Relaxed structures from a DFT study of interstitial H at the coincidence interface of B20 CoSi(001) with TiN(001)

They can include metastable forms and reference structures, such as a clean host or a free molecule. Learned potentials proposed many of the starting structures, and made any amorphous part.

A slab (Co48HN36Si48Ti36, net moment 0.2 μB), relaxed in r2SCAN with the first 34 atoms held:
169
Lattice="8.7644 0 0 0 8.7644 0 0 0 33.68" pbc="T T F"
N 5.925 0.057 12.906
N 0.026 2.94 12.932
N 5.936 2.935 12.901
N 2.962 5.871 12.94
Ti 4.413 7.338 12.945
N 0.021 0.053 12.96
N 2.968 0.06 12.958
Ti 1.506 1.495 13.048
N 2.959 2.928 12.961
Ti 4.426 4.424 12.954
Ti 1.547 7.343 13.03
Ti 1.539 4.403 13.104
Ti 7.34 4.397 13.105
N 0.063 5.878 13.096
Ti 7.326 7.345 13.13
Ti 4.462 1.491 13.195
N 5.85 5.879 13.174
Ti 7.349 1.504 13.584
Co 0.425 5.918 15.061
Co 5.097 5.923 15.191
Si 8.553 8.206 15.441
Co 5.052 1.561 15.507
Si 8.507 3.62 15.458
Si 4.158 3.701 15.461
Si 4.182 8.142 15.454
Co 0.649 1.554 15.553
Si 2.824 1.479 16.033
Si 2.768 5.881 15.992
Si 7.205 1.49 16.228
Co 1.906 3.776 16.232
Si 7.161 5.866 16.155
Co 1.953 8.06 16.233
Co 6.333 3.729 16.303
Co 6.362 8.09 16.288
N 1.509 1.493 6.53
N 4.429 1.494 6.511
N 7.352 1.493 6.497
N 1.51 4.419 6.54
N 4.427 4.418 6.543
N 7.352 4.42 6.538
N 1.51 7.334 6.548
N 4.428 7.336 6.54
N 7.353 7.333 6.538
Ti 0.048 0.032 6.705
Ti 2.967 0.035 6.708
Ti 5.892 0.03 6.698
Ti 0.048 2.957 6.702
Ti 2.967 2.953 6.707
Ti 5.892 2.958 6.698
Ti 0.043 5.875 6.743
Ti 2.968 5.876 6.726
Ti 5.897 5.877 6.731
N 0.045 0.035 8.723
N 2.968 0.034 8.712
N 5.895 0.037 8.708
Ti 1.503 1.494 8.748
Ti 4.429 1.495 8.713
Ti 7.358 1.495 8.695
N 0.045 2.952 8.72
N 2.969 2.954 8.715
N 5.894 2.951 8.708
Ti 1.5 4.409 8.75
N 2.967 5.875 8.719
N 5.894 5.876 8.748
Ti 7.354 7.338 8.746
Ti 4.434 4.41 8.768
Ti 7.355 4.413 8.75
N 0.048 5.876 8.773
Ti 1.501 7.341 8.771
Ti 4.434 7.341 8.764
N 7.357 1.494 10.832
Ti 2.952 5.871 10.845
Ti 0.014 0.045 10.902
Ti 2.98 0.045 10.86
Ti 5.913 0.063 10.866
N 1.499 1.493 10.894
N 4.435 1.496 10.885
Ti 0.023 2.946 10.894
Ti 2.974 2.946 10.868
Ti 5.916 2.923 10.864
N 1.5 4.407 10.939
N 4.438 4.41 10.883
N 7.351 4.42 10.933
Ti 0.045 5.873 10.917
Ti 5.899 5.878 10.879
N 1.498 7.346 10.931
N 4.437 7.341 10.878
N 7.351 7.332 10.938
Co 4.11 7.136 17.518
Co 8.518 7.139 17.516
Si 0.64 0.621 17.62
Si 4.993 0.62 17.615
Co 4.092 2.793 17.575
Co 8.498 2.812 17.622
Si 0.596 5.03 17.561
Si 4.972 5.031 17.554
Si 1.966 2.823 18.388
Si 6.342 2.828 18.422
Co 2.844 4.965 18.431
Si 1.979 7.187 18.371
Si 6.364 7.199 18.394
Co 2.859 0.564 18.46
Co 7.251 0.571 18.468
Co 7.231 4.972 18.453
Co 0.66 1.498 19.747
Co 5.036 1.496 19.743
Co 0.652 5.885 19.729
Co 5.032 5.882 19.721
Si 4.159 3.65 19.785
Si 8.552 3.657 19.804
Si 4.167 8.018 19.783
Si 8.556 8.017 19.786
Si 2.797 1.449 20.602
Si 7.181 1.45 20.61
Si 2.794 5.833 20.588
Si 7.174 5.834 20.602
Co 1.929 8.069 20.647
Co 6.313 8.069 20.646
Co 1.93 3.697 20.654
Co 6.304 3.696 20.654
Co 4.107 2.773 21.928
Co 8.493 2.775 21.933
Co 4.109 7.152 21.925
Co 8.493 7.153 21.93
Si 0.605 0.627 21.979
Si 4.987 0.627 21.978
Si 0.607 5.016 21.982
Si 4.985 5.015 21.976
Si 1.974 2.825 22.793
Si 6.358 2.824 22.792
Co 2.844 4.966 22.845
Si 1.975 7.204 22.795
Si 6.354 7.205 22.794
Co 2.843 0.581 22.851
Co 7.225 0.579 22.85
Co 7.226 4.968 22.852
Co 0.668 1.51 24.115
Co 5.05 1.512 24.115
Co 0.664 5.893 24.128
Co 5.045 5.891 24.121
Si 4.155 3.648 24.188
Si 8.538 3.647 24.198
Si 4.155 8.033 24.195
Si 8.537 8.03 24.196
Si 2.794 1.437 25.015
Si 7.167 1.442 25.016
Co 1.905 3.671 25.023
Co 6.293 3.674 25.016
Si 2.788 5.82 25.007
Si 7.167 5.832 25.011
Co 1.911 8.061 25.02
Co 6.281 8.06 25.021
Co 4.152 2.749 26.277
Co 8.537 2.732 26.302
Co 4.145 7.112 26.287
Co 8.528 7.128 26.3
Si 0.635 0.588 26.568
Si 4.993 0.585 26.632
Si 0.63 4.977 26.55
Si 5.013 4.969 26.556
Co 2.807 0.493 27.146
Co 7.199 0.537 27.14
Co 2.812 4.895 27.149
Co 7.204 4.917 27.136
Si 2.027 2.692 27.182
Si 6.381 2.744 27.179
Si 2.007 7.129 27.187
Si 6.386 7.128 27.18
H 3.061 0.779 28.574

A slab (Co48HN36Si48Ti36, net moment 0.8 μB), relaxed in r2SCAN with the first 34 atoms held:
169
Lattice="8.7644 0 0 0 8.7644 0 0 0 33.68" pbc="T T F"
N 5.925 0.057 12.906
N 0.026 2.94 12.932
N 5.936 2.935 12.901
N 2.962 5.871 12.94
Ti 4.413 7.338 12.945
N 0.021 0.053 12.96
N 2.968 0.06 12.958
Ti 1.506 1.495 13.048
N 2.959 2.928 12.961
Ti 4.426 4.424 12.954
Ti 1.547 7.343 13.03
Ti 1.539 4.403 13.104
Ti 7.34 4.397 13.105
N 0.063 5.878 13.096
Ti 7.326 7.345 13.13
Ti 4.462 1.491 13.195
N 5.85 5.879 13.174
Ti 7.349 1.504 13.584
Co 0.425 5.918 15.061
Co 5.097 5.923 15.191
Si 8.553 8.206 15.441
Co 5.052 1.561 15.507
Si 8.507 3.62 15.458
Si 4.158 3.701 15.461
Si 4.182 8.142 15.454
Co 0.649 1.554 15.553
Si 2.824 1.479 16.033
Si 2.768 5.881 15.992
Si 7.205 1.49 16.228
Co 1.906 3.776 16.232
Si 7.161 5.866 16.155
Co 1.953 8.06 16.233
Co 6.333 3.729 16.303
Co 6.362 8.09 16.288
H 2.965 2.972 4.675
Ti 2.967 2.959 6.424
N 4.433 1.489 6.54
N 7.352 1.494 6.503
N 7.351 4.422 6.543
N 4.428 7.336 6.545
N 7.352 7.335 6.544
N 1.504 1.49 6.564
N 1.504 4.424 6.568
N 4.432 4.422 6.573
N 1.508 7.336 6.551
Ti 0.043 0.029 6.707
Ti 2.967 0.038 6.699
Ti 5.896 0.027 6.702
Ti 0.051 2.958 6.694
Ti 5.889 2.96 6.69
Ti 0.039 5.879 6.746
Ti 2.967 5.874 6.716
Ti 5.9 5.88 6.734
N 0.051 0.042 8.719
N 2.968 0.033 8.705
N 5.889 0.043 8.707
Ti 1.527 1.519 8.742
Ti 4.407 1.518 8.708
Ti 7.357 1.492 8.694
N 0.044 2.952 8.714
N 2.966 2.953 8.729
N 5.894 2.952 8.701
Ti 1.521 4.39 8.742
Ti 7.354 4.416 8.749
N 2.967 5.878 8.711
N 5.887 5.87 8.747
Ti 7.354 7.337 8.745
Ti 4.41 4.388 8.758
N 0.053 5.87 8.771
Ti 1.497 7.342 8.768
Ti 4.437 7.342 8.761
N 7.358 1.495 10.831
Ti 2.951 5.869 10.842
Ti 0.012 0.044 10.901
Ti 2.979 0.047 10.854
Ti 5.915 0.062 10.863
N 1.499 1.493 10.895
N 4.435 1.496 10.886
Ti 0.025 2.945 10.89
Ti 5.913 2.923 10.862
Ti 2.977 2.951 10.898
N 1.5 4.407 10.94
N 4.437 4.41 10.883
N 7.351 4.419 10.931
Ti 0.044 5.874 10.913
Ti 5.899 5.878 10.878
N 1.499 7.346 10.93
N 4.436 7.34 10.877
N 7.351 7.332 10.938
Co 4.11 7.136 17.518
Co 8.518 7.138 17.516
Si 0.64 0.621 17.62
Si 4.993 0.62 17.615
Co 4.092 2.793 17.576
Co 8.498 2.812 17.622
Si 0.597 5.03 17.561
Si 4.972 5.031 17.554
Si 1.966 2.822 18.388
Si 6.342 2.828 18.422
Co 2.844 4.965 18.432
Si 1.979 7.187 18.371
Si 6.364 7.199 18.394
Co 2.86 0.565 18.459
Co 7.251 0.572 18.468
Co 7.231 4.972 18.453
Co 0.66 1.498 19.747
Co 5.036 1.496 19.743
Co 0.652 5.885 19.729
Co 5.031 5.882 19.721
Si 4.159 3.65 19.787
Si 8.552 3.657 19.804
Si 4.167 8.018 19.783
Si 8.556 8.018 19.785
Si 2.798 1.449 20.602
Si 7.181 1.45 20.609
Si 2.795 5.832 20.589
Si 7.174 5.834 20.601
Co 1.93 8.069 20.645
Co 6.312 8.069 20.646
Co 1.929 3.696 20.654
Co 6.304 3.696 20.655
Co 4.109 2.772 21.93
Co 8.493 2.773 21.933
Co 4.11 7.152 21.925
Co 8.494 7.154 21.929
Si 0.607 0.627 21.98
Si 4.987 0.627 21.979
Si 0.606 5.015 21.98
Si 4.984 5.014 21.977
Co 2.844 0.581 22.848
Co 7.225 0.581 22.848
Si 1.974 2.822 22.792
Si 6.355 2.823 22.793
Co 2.844 4.966 22.848
Co 7.225 4.966 22.848
Si 1.975 7.204 22.789
Si 6.356 7.204 22.79
Co 0.664 1.51 24.123
Co 5.045 1.51 24.122
Co 0.664 5.893 24.123
Co 5.045 5.893 24.122
Si 4.155 3.65 24.194
Si 8.537 3.65 24.194
Si 4.155 8.03 24.193
Si 8.538 8.031 24.194
Si 2.788 1.445 25.008
Si 7.17 1.446 25.008
Co 1.907 3.674 25.017
Co 6.289 3.674 25.017
Si 2.788 5.828 25.008
Si 7.17 5.828 25.008
Co 1.907 8.056 25.017
Co 6.289 8.056 25.017
Co 4.149 2.741 26.294
Co 8.531 2.741 26.294
Co 4.149 7.124 26.295
Co 8.531 7.124 26.295
Si 0.638 0.595 26.558
Si 5.021 0.595 26.559
Si 0.638 4.978 26.558
Si 5.021 4.978 26.558
Co 2.826 0.535 27.133
Co 7.209 0.535 27.133
Co 2.826 4.918 27.133
Co 7.208 4.917 27.133
Si 2.007 2.744 27.179
Si 6.389 2.744 27.18
Si 2.007 7.126 27.179
Si 6.389 7.126 27.179

A slab (Co48HN36Si48Ti36, net moment 0.8 μB), relaxed in r2SCAN with the first 34 atoms held:
169
Lattice="8.7644 0 0 0 8.7644 0 0 0 33.68" pbc="T T F"
N 5.925 0.057 12.906
N 0.026 2.94 12.932
N 5.936 2.935 12.901
N 2.962 5.871 12.94
Ti 4.413 7.338 12.945
N 0.021 0.053 12.96
N 2.968 0.06 12.958
Ti 1.506 1.495 13.048
N 2.959 2.928 12.961
Ti 4.426 4.424 12.954
Ti 1.547 7.343 13.03
Ti 1.539 4.403 13.104
Ti 7.34 4.397 13.105
N 0.063 5.878 13.096
Ti 7.326 7.345 13.13
Ti 4.462 1.491 13.195
N 5.85 5.879 13.174
Ti 7.349 1.504 13.584
Co 0.425 5.918 15.061
Co 5.097 5.923 15.191
Si 8.553 8.206 15.441
Co 5.052 1.561 15.507
Si 8.507 3.62 15.458
Si 4.158 3.701 15.461
Si 4.182 8.142 15.454
Co 0.649 1.554 15.553
Si 2.824 1.479 16.033
Si 2.768 5.881 15.992
Si 7.205 1.49 16.228
Co 1.906 3.776 16.232
Si 7.161 5.866 16.155
Co 1.953 8.06 16.233
Co 6.333 3.729 16.303
Co 6.362 8.09 16.288
N 1.509 1.493 6.53
N 4.429 1.494 6.511
N 7.352 1.493 6.497
N 1.51 4.418 6.54
N 4.427 4.417 6.543
N 7.352 4.42 6.538
N 1.509 7.334 6.548
N 4.428 7.335 6.54
N 7.353 7.333 6.538
Ti 0.048 0.031 6.705
Ti 2.967 0.035 6.708
Ti 5.892 0.03 6.698
Ti 0.048 2.956 6.702
Ti 2.967 2.953 6.707
Ti 5.892 2.958 6.698
Ti 0.043 5.875 6.743
Ti 2.968 5.876 6.726
Ti 5.896 5.877 6.731
N 0.045 0.035 8.723
N 2.968 0.034 8.712
N 5.895 0.037 8.709
Ti 1.502 1.494 8.748
Ti 4.429 1.495 8.713
Ti 7.358 1.495 8.695
N 0.045 2.952 8.72
N 2.969 2.954 8.715
N 5.894 2.951 8.708
Ti 1.5 4.409 8.75
N 2.967 5.875 8.719
N 5.893 5.876 8.748
Ti 7.354 7.338 8.746
Ti 4.434 4.41 8.768
Ti 7.354 4.413 8.75
N 0.048 5.876 8.773
Ti 1.501 7.341 8.771
Ti 4.434 7.341 8.764
N 7.357 1.494 10.832
Ti 2.952 5.871 10.845
Ti 0.014 0.045 10.902
Ti 2.98 0.045 10.86
Ti 5.913 0.063 10.866
N 1.499 1.493 10.894
N 4.435 1.496 10.885
Ti 0.023 2.946 10.894
Ti 2.974 2.946 10.868
Ti 5.916 2.923 10.864
N 1.5 4.407 10.939
N 4.438 4.41 10.883
N 7.351 4.419 10.933
Ti 0.044 5.872 10.917
Ti 5.899 5.878 10.879
N 1.498 7.346 10.931
N 4.437 7.34 10.878
N 7.351 7.332 10.938
Co 4.11 7.136 17.518
Co 8.518 7.138 17.516
Si 0.64 0.621 17.62
Si 4.992 0.62 17.614
Co 4.092 2.793 17.576
Co 8.498 2.812 17.622
Si 0.596 5.03 17.561
Si 4.971 5.031 17.554
Si 1.966 2.823 18.388
Si 6.342 2.828 18.421
Co 2.844 4.965 18.431
Si 1.979 7.187 18.371
Si 6.363 7.199 18.394
Co 2.859 0.565 18.459
Co 7.25 0.572 18.468
Co 7.23 4.972 18.453
Co 0.659 1.498 19.747
Co 5.035 1.497 19.743
Co 0.651 5.885 19.729
Co 5.031 5.882 19.721
Si 4.158 3.65 19.786
Si 8.551 3.656 19.804
Si 4.167 8.019 19.783
Si 8.556 8.018 19.785
Si 2.798 1.45 20.602
Si 7.18 1.451 20.609
Si 2.795 5.833 20.588
Si 7.174 5.836 20.6
Co 1.929 8.069 20.643
Co 6.311 8.07 20.644
Co 1.929 3.697 20.653
Co 6.304 3.696 20.655
Co 4.111 2.773 21.929
Co 8.493 2.773 21.935
Co 4.113 7.154 21.925
Co 8.496 7.155 21.929
Si 0.606 0.627 21.98
Si 4.987 0.629 21.98
Si 0.606 5.016 21.978
Si 4.983 5.015 21.976
Co 2.843 0.581 22.849
Si 1.974 2.821 22.789
Si 6.351 2.821 22.794
Co 2.843 4.965 22.847
Co 7.223 4.965 22.846
Si 1.977 7.203 22.786
Si 6.356 7.205 22.787
Co 7.223 0.581 22.85
Co 0.668 1.507 24.123
Co 5.04 1.51 24.132
Co 0.672 5.89 24.123
Co 5.048 5.897 24.123
Si 4.151 3.648 24.194
Si 8.539 3.651 24.187
Si 4.158 8.035 24.192
Si 8.541 8.03 24.193
Si 2.796 1.446 25.005
Si 7.165 1.443 25.006
Co 1.916 3.672 25.016
Co 6.278 3.677 25.022
Si 2.79 5.822 25.004
Si 7.185 5.829 24.994
Co 1.911 8.054 25.019
Co 6.293 8.053 25.022
Co 4.153 2.746 26.329
Co 8.524 2.74 26.278
Co 4.137 7.124 26.294
Co 8.538 7.111 26.298
Si 0.631 0.581 26.549
Si 5.066 5.052 26.512
Si 5.024 0.591 26.57
Si 0.661 4.969 26.576
Co 2.817 0.543 27.137
Co 7.212 0.534 27.137
Co 7.219 4.92 27.119
Si 1.939 2.72 27.15
Si 6.417 2.745 27.184
Co 2.875 4.88 27.15
Si 2 7.122 27.178
Si 6.403 7.135 27.193
H 3.969 3.794 27.662

A slab (Co48HN36Si48Ti36, net moment 0.9 μB), relaxed in r2SCAN with the first 34 atoms held:
169
Lattice="8.7644 0 0 0 8.7644 0 0 0 33.68" pbc="T T F"
N 5.925 0.057 12.906
N 0.026 2.94 12.932
N 5.936 2.935 12.901
N 2.962 5.871 12.94
Ti 4.413 7.338 12.945
N 0.021 0.053 12.96
N 2.968 0.06 12.958
Ti 1.506 1.495 13.048
N 2.959 2.928 12.961
Ti 4.426 4.424 12.954
Ti 1.547 7.343 13.03
Ti 1.539 4.403 13.104
Ti 7.34 4.397 13.105
N 0.063 5.878 13.096
Ti 7.326 7.345 13.13
Ti 4.462 1.491 13.195
N 5.85 5.879 13.174
Ti 7.349 1.504 13.584
Co 0.425 5.918 15.061
Co 5.097 5.923 15.191
Si 8.553 8.206 15.441
Co 5.052 1.561 15.507
Si 8.507 3.62 15.458
Si 4.158 3.701 15.461
Si 4.182 8.142 15.454
Co 0.649 1.554 15.553
Si 2.824 1.479 16.033
Si 2.768 5.881 15.992
Si 7.205 1.49 16.228
Co 1.906 3.776 16.232
Si 7.161 5.866 16.155
Co 1.953 8.06 16.233
Co 6.333 3.729 16.303
Co 6.362 8.09 16.288
N 1.508 1.493 6.53
N 4.429 1.493 6.511
N 7.351 1.493 6.497
N 1.51 4.418 6.54
N 4.427 4.417 6.543
N 7.352 4.42 6.538
N 1.509 7.333 6.548
N 4.427 7.335 6.54
N 7.352 7.332 6.538
Ti 0.047 0.031 6.705
Ti 2.967 0.035 6.708
Ti 5.892 0.029 6.698
Ti 0.048 2.956 6.702
Ti 2.966 2.953 6.707
Ti 5.892 2.958 6.698
Ti 0.043 5.875 6.743
Ti 2.967 5.876 6.727
Ti 5.896 5.876 6.731
N 0.045 0.035 8.723
N 2.968 0.034 8.712
N 5.894 0.037 8.709
Ti 1.502 1.494 8.748
Ti 4.429 1.495 8.713
Ti 7.358 1.494 8.695
N 0.045 2.951 8.72
N 2.969 2.954 8.715
N 5.894 2.95 8.708
Ti 1.5 4.409 8.75
N 2.967 5.875 8.719
N 5.893 5.875 8.748
Ti 7.354 7.338 8.746
Ti 4.434 4.41 8.768
Ti 7.354 4.413 8.75
N 0.047 5.876 8.773
Ti 1.501 7.341 8.771
Ti 4.434 7.341 8.764
N 7.357 1.494 10.832
Ti 2.951 5.871 10.845
Ti 0.014 0.045 10.902
Ti 2.98 0.044 10.86
Ti 5.913 0.063 10.866
N 1.499 1.493 10.894
N 4.435 1.496 10.885
Ti 0.022 2.945 10.894
Ti 2.973 2.946 10.868
Ti 5.915 2.922 10.864
N 1.5 4.407 10.939
N 4.437 4.41 10.883
N 7.351 4.419 10.933
Ti 0.044 5.872 10.917
Ti 5.899 5.878 10.879
N 1.498 7.346 10.931
N 4.436 7.34 10.878
N 7.351 7.332 10.938
Co 4.11 7.136 17.518
Co 8.518 7.138 17.516
Si 0.64 0.621 17.62
Si 4.993 0.62 17.615
Co 4.093 2.793 17.576
Co 8.498 2.812 17.622
Si 0.597 5.03 17.561
Si 4.972 5.031 17.554
Si 1.966 2.823 18.387
Si 6.342 2.828 18.421
Co 2.845 4.965 18.431
Si 1.979 7.188 18.371
Si 6.364 7.199 18.394
Co 2.86 0.565 18.46
Co 7.251 0.572 18.468
Co 7.231 4.972 18.452
Co 0.66 1.498 19.747
Co 5.035 1.496 19.744
Co 0.652 5.886 19.728
Co 5.031 5.882 19.721
Si 4.159 3.65 19.786
Si 8.552 3.657 19.804
Si 4.167 8.018 19.783
Si 8.556 8.018 19.785
Si 2.799 1.449 20.602
Si 7.181 1.451 20.61
Si 2.795 5.834 20.587
Si 7.176 5.836 20.601
Co 1.929 8.069 20.644
Co 6.312 8.069 20.645
Co 1.93 3.696 20.652
Co 6.304 3.696 20.653
Co 4.111 2.772 21.929
Co 8.495 2.777 21.932
Co 4.113 7.153 21.926
Co 8.5 7.155 21.929
Si 0.604 0.628 21.978
Si 4.986 0.627 21.979
Si 0.608 5.017 21.98
Si 4.986 5.014 21.974
Co 7.224 0.581 22.847
Si 1.974 2.823 22.788
Si 6.355 2.823 22.791
Co 2.845 4.963 22.841
Co 7.226 4.969 22.848
Si 1.977 7.204 22.792
Si 6.359 7.203 22.786
Co 2.84 0.578 22.853
Co 0.664 1.512 24.12
Co 5.045 1.507 24.126
Co 0.677 5.894 24.132
Co 5.053 5.889 24.118
Si 4.157 3.646 24.191
Si 8.54 3.656 24.187
Si 4.165 8.033 24.186
Si 8.544 8.027 24.189
Si 2.786 1.441 25.004
Si 7.168 1.448 25.001
Co 1.913 3.676 25.02
Co 6.288 3.674 25.019
Si 2.812 5.819 24.987
Si 7.178 5.829 25.01
Co 6.299 8.053 25.014
Co 1.917 8.065 25.052
Co 4.129 2.72 26.298
Co 8.524 2.754 26.288
Co 4.157 7.127 26.276
Co 8.544 7.13 26.304
Si 0.614 0.633 26.477
Si 5.024 0.588 26.561
Si 0.638 4.971 26.567
Si 5.026 4.98 26.559
Co 7.211 0.538 27.13
Co 2.834 4.925 27.133
Co 7.208 4.918 27.139
Co 2.814 0.543 27.214
Si 6.383 2.744 27.179
Si 1.986 2.766 27.187
Si 2.006 7.093 27.168
Si 6.395 7.128 27.177
H 2.146 8.274 28.337

A slab (Co48HN36Si48Ti36, net moment 1.6 μB), relaxed in r2SCAN with the first 34 atoms held:
169
Lattice="8.7644 0 0 0 8.7644 0 0 0 33.68" pbc="T T F"
N 5.925 0.057 12.906
N 0.026 2.94 12.932
N 5.936 2.935 12.901
N 2.962 5.871 12.94
Ti 4.413 7.338 12.945
N 0.021 0.053 12.96
N 2.968 0.06 12.958
Ti 1.506 1.495 13.048
N 2.959 2.928 12.961
Ti 4.426 4.424 12.954
Ti 1.547 7.343 13.03
Ti 1.539 4.403 13.104
Ti 7.34 4.397 13.105
N 0.063 5.878 13.096
Ti 7.326 7.345 13.13
Ti 4.462 1.491 13.195
N 5.85 5.879 13.174
Ti 7.349 1.504 13.584
Co 0.425 5.918 15.061
Co 5.097 5.923 15.191
Si 8.553 8.206 15.441
Co 5.052 1.561 15.507
Si 8.507 3.62 15.458
Si 4.158 3.701 15.461
Si 4.182 8.142 15.454
Co 0.649 1.554 15.553
Si 2.824 1.479 16.033
Si 2.768 5.881 15.992
Si 7.205 1.49 16.228
Co 1.906 3.776 16.232
Si 7.161 5.866 16.155
Co 1.953 8.06 16.233
Co 6.333 3.729 16.303
Co 6.362 8.09 16.288
N 1.508 1.493 6.53
N 4.429 1.494 6.511
N 7.352 1.493 6.497
N 1.51 4.418 6.54
N 4.427 4.417 6.543
N 7.352 4.42 6.538
N 1.509 7.334 6.548
N 4.428 7.335 6.54
N 7.353 7.333 6.538
Ti 0.048 0.031 6.705
Ti 2.967 0.035 6.708
Ti 5.892 0.029 6.698
Ti 0.048 2.956 6.702
Ti 2.967 2.953 6.707
Ti 5.892 2.958 6.698
Ti 0.043 5.875 6.743
Ti 2.967 5.876 6.726
Ti 5.896 5.876 6.731
N 0.045 0.035 8.723
N 2.968 0.034 8.712
N 5.894 0.037 8.708
Ti 1.502 1.494 8.748
Ti 4.429 1.495 8.713
Ti 7.358 1.495 8.695
N 0.045 2.951 8.72
N 2.969 2.954 8.715
N 5.894 2.951 8.708
Ti 1.5 4.409 8.75
N 2.967 5.875 8.719
N 5.893 5.876 8.748
Ti 7.354 7.338 8.746
Ti 4.434 4.41 8.768
Ti 7.354 4.413 8.75
N 0.048 5.876 8.773
Ti 1.501 7.341 8.771
Ti 4.434 7.341 8.764
N 7.357 1.494 10.832
Ti 2.952 5.871 10.845
Ti 0.014 0.045 10.902
Ti 2.98 0.045 10.86
Ti 5.913 0.063 10.866
N 1.499 1.493 10.894
N 4.435 1.496 10.885
Ti 0.023 2.946 10.894
Ti 2.974 2.946 10.868
Ti 5.916 2.922 10.864
N 1.5 4.407 10.939
N 4.438 4.41 10.883
N 7.351 4.419 10.933
Ti 0.044 5.872 10.917
Ti 5.899 5.878 10.879
N 1.498 7.346 10.931
N 4.437 7.34 10.878
N 7.351 7.332 10.938
Co 4.11 7.136 17.518
Co 8.517 7.139 17.516
Si 0.64 0.621 17.62
Si 4.993 0.62 17.615
Co 4.091 2.793 17.576
Co 8.498 2.812 17.622
Si 0.597 5.03 17.561
Si 4.972 5.031 17.554
Si 1.966 2.822 18.388
Si 6.342 2.828 18.421
Co 2.844 4.964 18.432
Si 1.979 7.187 18.371
Si 6.363 7.199 18.394
Co 2.86 0.564 18.46
Co 7.25 0.571 18.468
Co 7.231 4.972 18.452
Co 0.66 1.497 19.747
Co 5.036 1.496 19.743
Co 0.653 5.885 19.729
Co 5.031 5.881 19.721
Si 4.159 3.65 19.787
Si 8.552 3.657 19.803
Si 4.167 8.017 19.784
Si 8.556 8.017 19.785
Si 2.799 1.449 20.602
Si 7.18 1.449 20.609
Si 2.795 5.832 20.59
Si 7.174 5.835 20.601
Co 1.931 8.068 20.645
Co 6.311 8.069 20.648
Co 1.93 3.696 20.654
Co 6.305 3.696 20.654
Co 4.11 2.774 21.93
Co 8.491 2.773 21.932
Co 4.109 7.15 21.927
Co 8.493 7.154 21.928
Si 0.607 0.627 21.979
Si 4.985 0.626 21.977
Si 0.607 5.016 21.979
Si 4.984 5.014 21.979
Co 2.845 0.579 22.85
Si 1.977 2.823 22.791
Si 6.355 2.825 22.794
Co 7.226 4.966 22.844
Si 1.973 7.204 22.793
Si 6.356 7.203 22.796
Co 7.225 0.58 22.851
Co 2.845 4.967 22.852
Co 0.669 1.511 24.116
Co 5.05 1.51 24.114
Co 0.663 5.891 24.122
Co 5.045 5.892 24.128
Si 4.156 3.647 24.198
Si 8.538 3.648 24.188
Si 4.155 8.029 24.196
Si 8.538 8.033 24.195
Si 2.785 1.442 25.015
Si 7.176 1.436 25.015
Co 1.911 3.673 25.016
Co 6.287 3.671 25.022
Si 2.785 5.832 25.011
Si 7.17 5.82 25.006
Co 1.899 8.059 25.021
Co 6.292 8.061 25.019
Co 4.155 2.731 26.301
Co 8.534 2.749 26.277
Co 4.147 7.128 26.3
Co 8.528 7.112 26.287
Si 0.612 0.584 26.632
Si 5.018 0.587 26.569
Si 0.631 4.969 26.556
Si 5.012 4.976 26.55
Co 2.818 0.536 27.139
Co 7.191 0.492 27.146
Co 2.822 4.917 27.136
Co 7.195 4.894 27.149
Si 2 2.743 27.179
Si 6.409 2.691 27.182
Si 2.004 7.127 27.18
Si 6.39 7.129 27.187
H 7.448 0.776 28.573
